Relaxed structures: amorphous Co67Ta20Hf13

A learned potential made each cell by melting and quenching, and DFT then relaxed it at 0 K.

A cell of the glass, with its volume free (Co66Hf13Ta20), relaxed in r2SCAN:
99
Lattice="10.9855 0 0 0 10.9855 0 0 0 10.9855" pbc="T T T"
Hf 5.898 0.701 0.304
Co 1.975 3.904 0.336
Co 4.931 9.247 0.415
Co 0.319 0.121 0.505
Ta 8.117 4.814 0.745
Co 5.778 3.844 0.756
Co 9.903 6.892 0.897
Co 3.8 1.851 0.998
Co 10.247 2.862 1.134
Co 7.673 2.296 1.194
Hf 5.441 6.611 1.204
Co 2.799 7.77 1.212
Co 1.512 1.963 1.401
Co 0.543 8.699 1.486
Hf 9.026 9.352 1.537
Hf 2.848 10.414 1.528
Hf 1.194 5.848 2.008
Co 6.515 9.007 2.09
Ta 3.798 4.038 2.195
Co 9.753 0.928 2.295
Co 7.885 6.853 2.357
Co 9.784 5.025 2.457
Co 5.008 0.016 2.72
Co 5.712 2.308 2.697
Co 0.91 0.141 2.863
Co 4.292 8.597 2.906
Co 6.561 4.809 2.987
Ta 7.55 0.255 3.158
Co 10.256 7.434 3.244
Co 3.194 1.737 3.408
Hf 8.478 3.054 3.404
Co 3.412 6.394 3.41
Co 1.864 8.701 3.396
Ta 0.573 2.708 3.629
Co 8.119 8.568 3.943
Co 2.308 4.402 4.172
Ta 10.431 9.751 4.234
Ta 5.729 6.815 4.304
Co 10.905 4.939 4.374
Co 5.957 9.454 4.433
Co 4.812 3.85 4.562
Ta 8.613 6.054 4.69
Ta 3.425 10.445 4.724
Co 9.801 1.227 4.924
Co 1.218 0.622 5.062
Ta 5.633 1.305 5.115
Hf 1.102 6.956 5.061
Co 7.048 4.014 5.282
Co 3.585 8.036 5.261
Ta 2.89 2.396 5.735
Co 7.771 1.908 5.948
Ta 9.663 3.673 6.01
Co 7.215 7.826 6.022
Co 1.434 9.307 5.977
Hf 8.079 10.349 6.045
Ta 3.552 5.361 6.089
Co 9.685 8.164 6.09
Co 1.186 4.35 6.422
Co 5.528 9.963 6.581
Co 6.193 5.594 6.655
Co 10.629 10.671 6.713
Co 0.454 2.082 6.878
Co 10.745 6.169 7.047
Co 8.431 5.819 7.217
Co 4.338 0.905 7.288
Ta 5.337 3.238 7.328
Co 2.374 7.163 7.279
Ta 5.031 7.652 7.297
Co 1.881 0.381 7.365
Co 3.253 9.524 7.466
Co 7.832 3.543 7.823
Co 9.357 1.638 7.882
Co 2.782 3.058 8.06
Ta 0.365 8.424 8.15
Ta 6.795 0.75 8.269
Co 10.367 4.062 8.28
Ta 7.779 8.173 8.368
Co 4.152 5.481 8.483
Co 9.016 10.26 8.45
Ta 1.58 5.322 8.862
Co 5.145 9.904 8.955
Co 0.241 10.922 9.057
Hf 6.533 5.376 9.334
Ta 9.624 6.23 9.407
Hf 3.109 0.408 9.637
Hf 3.232 7.968 9.624
Hf 0.645 2.397 9.67
Co 6.732 2.7 9.807
Co 5.729 7.722 9.762
Co 8.928 3.339 9.931
Ta 4.135 3.357 10.028
Co 9.926 8.842 10.214
Co 7.247 9.665 10.321
Co 1.389 9.398 10.393
Hf 8.983 0.806 10.569
Co 0.911 7.061 10.605
Co 10.729 4.754 10.942
Co 3.422 5.664 10.973
Co 7.787 7.375 10.973

A cell of the glass, with its volume free (Co68Hf13Ta20), relaxed in r2SCAN:
101
Lattice="11.0715 0 0 0 11.0715 0 0 0 11.0715" pbc="T T T"
Hf 9.82 6.24 0.136
Hf 0.617 3.725 0.163
Ta 3.356 5.186 0.181
Co 8.744 8.576 0.277
Co 3.311 2.696 0.607
Co 1.308 6.304 0.695
Ta 5.731 0.941 0.83
Co 10.413 1.336 0.827
Co 9.141 3.526 0.912
Co 7.121 7.049 0.915
Co 4.793 7.617 1.032
Co 3.153 0.309 1.114
Co 11.008 8.524 1.129
Co 0.896 10.664 1.278
Ta 2.476 8.647 1.438
Co 6.72 3.173 1.526
Co 5.415 5.164 1.579
Co 9.557 10.277 1.716
Co 8.391 1.331 1.926
Co 1.645 1.802 2.082
Co 7.9 5.351 2.139
Ta 6.788 9.634 2.069
Co 4.453 2.767 2.605
Co 10.255 5.258 2.649
Co 3.263 6.558 2.628
Co 10.646 2.882 2.662
Co 0.666 7.029 2.815
Ta 8.997 7.737 2.844
Hf 1.86 4.241 2.905
Co 4.67 0.002 2.973
Co 8.491 3.508 3.229
Co 4.306 8.823 3.311
Co 2.277 10.5 3.254
Ta 10.972 0.545 3.45
Ta 6.032 6.951 3.378
Co 10.993 9.196 3.484
Ta 6.568 1.541 3.615
Co 6.284 4.253 3.657
Co 8.475 10.525 3.718
Co 4.083 4.712 3.957
Ta 3.128 1.523 4.36
Co 9.226 1.771 4.501
Co 8.197 5.757 4.542
Co 1.514 6.031 4.705
Co 7.674 8.328 4.743
Ta 1.949 8.503 4.682
Co 0.963 2.328 4.906
Co 3.761 6.809 4.892
Ta 6.163 10.256 5.03
Hf 10.428 4.165 5.118
Co 10.167 7.06 5.156
Co 3.692 10.156 5.279
Co 4.966 2.939 5.392
Co 1.084 10.792 5.588
Hf 7.565 3.381 5.712
Co 5.426 8.09 5.902
Hf 9.648 9.745 5.878
Co 7.994 0.654 6.014
Hf 5.45 5.477 6.12
Hf 2.529 4.261 6.308
Co 10.305 1.383 6.57
Co 3.907 1.019 6.66
Co 0.441 5.857 6.679
Ta 7.857 7.151 6.892
Co 8.949 4.971 7.147
Co 3.256 7.134 7.107
Co 7.181 9.54 7.301
Co 2.446 10.167 7.369
Hf 6.264 1.349 7.524
Hf 1.647 1.587 7.519
Hf 0.878 8.228 7.512
Co 4.387 3.174 7.704
Co 8.728 2.623 7.783
Ta 4.699 9.639 7.835
Co 0 3.868 7.987
Co 0.001 10.565 8.085
Co 5.653 7.159 8.181
Co 8.63 0.187 8.352
Co 10.119 6.54 8.441
Ta 6.726 4.497 8.525
Co 4.031 5.315 8.634
Ta 9.265 8.826 8.905
Ta 1.408 5.735 9.145
Co 2.481 3.443 9.302
Ta 10.394 1.709 9.375
Co 7.914 6.557 9.424
Hf 3.99 1.208 9.526
Co 9.31 4.297 9.528
Co 6.281 11.044 9.501
Ta 3.434 7.706 9.731
Ta 1.911 10.139 9.82
Co 0.537 8.053 10.057
Hf 6.434 8.681 10.096
Ta 7.67 2.233 10.234
Co 5.555 6.126 10.329
Co 5.225 3.472 10.396
Co 10.432 10.391 10.486
Co 1.481 1.31 10.652
Co 7.362 4.776 10.971
Co 4.356 9.87 10.962
Co 8.141 10.949 11.016

A cell of the glass, with its volume free (Co66Hf13Ta20), relaxed in r2SCAN:
99
Lattice="11.0076 0 0 0 11.0076 0 0 0 11.0076" pbc="T T T"
Co 5.341 3.14 0.25
Co 1.236 6.322 0.298
Co 5.107 7.175 0.31
Co 3.144 2.253 0.649
Ta 3.38 4.882 0.608
Co 10.216 7.576 0.701
Co 0.959 3.897 0.793
Co 0.485 9.742 0.878
Co 4.693 9.753 0.929
Ta 2.899 8.12 1.038
Co 0.883 1.266 1.073
Co 5.847 5.161 1.293
Hf 7.854 6.747 1.261
Ta 9.635 0.541 1.607
Co 2.936 0.101 1.706
Hf 7.419 2.677 1.763
Ta 7.018 10.472 1.792
Co 5.125 1.103 1.944
Co 10.065 3.069 2.171
Co 0.882 7.829 2.327
Hf 10.608 5.625 2.419
Co 6.002 8.166 2.351
Co 4.366 6.47 2.604
Ta 9.456 8.884 2.719
Ta 1.748 2.662 2.798
Co 2.21 5.382 2.781
Hf 4.612 3.448 3.005
Ta 1.304 10.372 3.287
Co 6.336 5.621 3.472
Ta 4.373 9.831 3.554
Co 10.8 1.328 3.717
Co 2.76 7.643 3.704
Co 8.486 4.743 3.794
Co 3.598 1.13 3.928
Co 8.899 0.021 4.009
Co 7.777 7.305 3.985
Ta 6.386 1.132 4.135
Co 8.708 2.462 4.193
Co 6.964 9.576 4.203
Co 10.948 3.74 4.377
Co 0.225 8.232 4.412
Co 6.482 3.628 4.702
Co 5.391 7.734 4.722
Co 2.549 3.789 4.763
Co 9.706 6.436 5.017
Ta 1.177 5.956 5.072
Co 1.52 1.638 5.201
Hf 4.185 5.548 5.202
Co 9.025 8.779 5.38
Co 2.205 8.758 5.521
Co 2.918 10.898 5.816
Ta 10.829 10.473 5.907
Co 5.434 10.77 5.904
Co 10.155 1.908 6.028
Hf 4.28 2.381 6.076
Co 9.417 4.36 6.091
Ta 7.06 5.766 6.113
Co 7.935 10.945 6.156
Co 6.897 8.433 6.328
Ta 7.61 2.69 6.617
Co 1.076 3.624 6.578
Co 11.001 8.014 6.706
Co 4.342 8.838 6.661
Co 8.871 6.962 7.215
Co 0.02 5.604 7.331
Co 5.733 4.094 7.365
Co 3.085 4.646 7.4
Co 4.86 6.633 7.398
Hf 2.32 7.116 7.568
Hf 1.392 1.291 7.72
Co 8.991 9.211 7.744
Co 2.133 9.707 7.735
Co 5.955 1.417 7.889
Co 4.039 0.137 8.018
Co 10.412 2.991 8.183
Ta 9.142 0.771 8.253
Ta 6.601 10.105 8.267
Co 6.741 7.702 8.533
Hf 8.678 4.782 8.599
Co 0.081 9.824 8.664
Hf 3.884 2.831 9.132
Ta 10.68 7.245 9.214
Ta 1.116 4.646 9.341
Ta 4.346 8.625 9.339
Co 7.004 2.742 9.457
Hf 5.707 5.411 9.509
Co 3.189 6.267 9.704
Co 8.345 7.01 9.866
Co 1.763 8.334 9.87
Co 1.375 2.323 10.047
Co 10.735 0.57 10.097
Hf 2.425 10.823 10.223
Ta 5.509 0.625 10.489
Hf 9.039 9.475 10.495
Co 7.976 0.733 10.614
Ta 9.779 2.806 10.656
Co 6.572 8.974 10.706
Co 9.993 5.297 10.893
Co 7.705 4.437 10.97

A cell of the glass, with its volume free (Co68Hf13Ta20), relaxed in r2SCAN:
101
Lattice="11.0501 0 0 0 11.0501 0 0 0 11.0501" pbc="T T T"
Co 3.184 4.886 0.049
Hf 0.196 2.765 0.089
Ta 8.063 2.521 0.242
Co 4.819 8.21 0.301
Co 7.556 5.269 0.492
Co 9.707 0.602 0.557
Co 2.883 7.064 0.645
Co 0.956 5.392 0.69
Co 5.513 3.365 0.997
Ta 2.745 9.678 1.158
Co 3.913 0.926 1.435
Ta 9.605 7.099 1.444
Co 1.099 0.93 1.511
Co 9.484 4.343 1.494
Co 8.403 9.566 1.51
Ta 5.847 10.125 1.472
Co 7.036 7.538 1.687
Ta 10.897 9.765 1.658
Co 7.65 0.808 1.932
Hf 5.111 5.865 1.854
Hf 2.932 3.156 2.109
Co 0.977 7.442 2.21
Co 7.385 3.397 2.567
Ta 9.813 1.961 2.657
Co 2.717 5.691 2.696
Co 3.662 7.938 2.776
Ta 0.432 4.66 2.964
Ta 5.674 1.645 3.141
Co 2.368 0.675 3.302
Ta 7.807 5.702 3.282
Co 1.827 9.424 3.398
Co 4.216 10.461 3.539
Co 4.816 4.014 3.667
Co 8.513 8.084 3.663
Co 11.039 0.125 3.796
Ta 6.044 8.432 3.775
Co 10.207 6.312 4.024
Co 10.69 8.773 4.013
Ta 8.53 10.584 3.973
Co 1.046 2.462 4.106
Co 9.361 3.836 4.292
Co 7.81 1.891 4.533
Co 3.684 1.927 4.634
Co 2.463 4.31 4.646
Ta 1.52 7.137 4.719
Co 6.721 4.072 4.942
Ta 4.332 6.303 4.856
Co 3.504 8.764 4.947
Co 6.022 10.814 5.014
Co 6.714 6.726 5.373
Hf 1.579 10.529 5.63
Ta 10.326 1.626 5.694
Co 8.611 5.484 5.894
Co 7.668 9.131 5.879
Ta 0.15 4.642 5.967
Co 4.35 4.139 6.077
Hf 9.854 7.688 6.187
Co 10.013 10.265 6.185
Co 5.301 8.531 6.343
Hf 5.691 2.007 6.434
Co 4.078 10.877 6.395
Co 8.002 0.494 6.521
Hf 2.412 2.463 6.759
Co 2.473 5.53 6.816
Hf 8.357 3.235 7.123
Co 6.33 4.814 7.249
Hf 2.898 8.258 7.335
Co 4.658 6.335 7.37
Co 0.633 0.714 7.641
Ta 7.214 7.272 7.672
Co 0.657 6.843 7.816
Co 10.875 2.973 7.867
Co 9.777 5.405 7.899
Ta 6.169 10.259 7.887
Co 8.598 9.492 8.14
Co 2.659 10.803 8.229
Ta 0.226 9.372 8.279
Co 3.867 4.083 8.443
Co 4.403 1.334 8.679
Co 7.045 1.324 8.796
Hf 9.558 0.826 8.914
Co 5.009 8.236 8.905
Hf 1.279 4.649 9.056
Co 9.588 7.417 9.097
Co 1.803 2.062 9.173
Co 7.821 5.417 9.244
Ta 6.092 3.333 9.333
Co 2.926 6.581 9.355
Co 9.348 3.626 9.56
Co 2.849 9.035 9.827
Hf 5.37 5.987 9.894
Co 4.968 10.294 10.157
Co 2.985 0.497 10.438
Hf 7.353 8.34 10.369
Co 9.741 9.497 10.405
Co 0.798 10.78 10.367
Co 3.629 2.755 10.506
Co 10.073 5.619 10.451
Ta 0.774 7.813 10.591
Co 7.627 10.908 10.618
Co 5.701 1.267 10.979
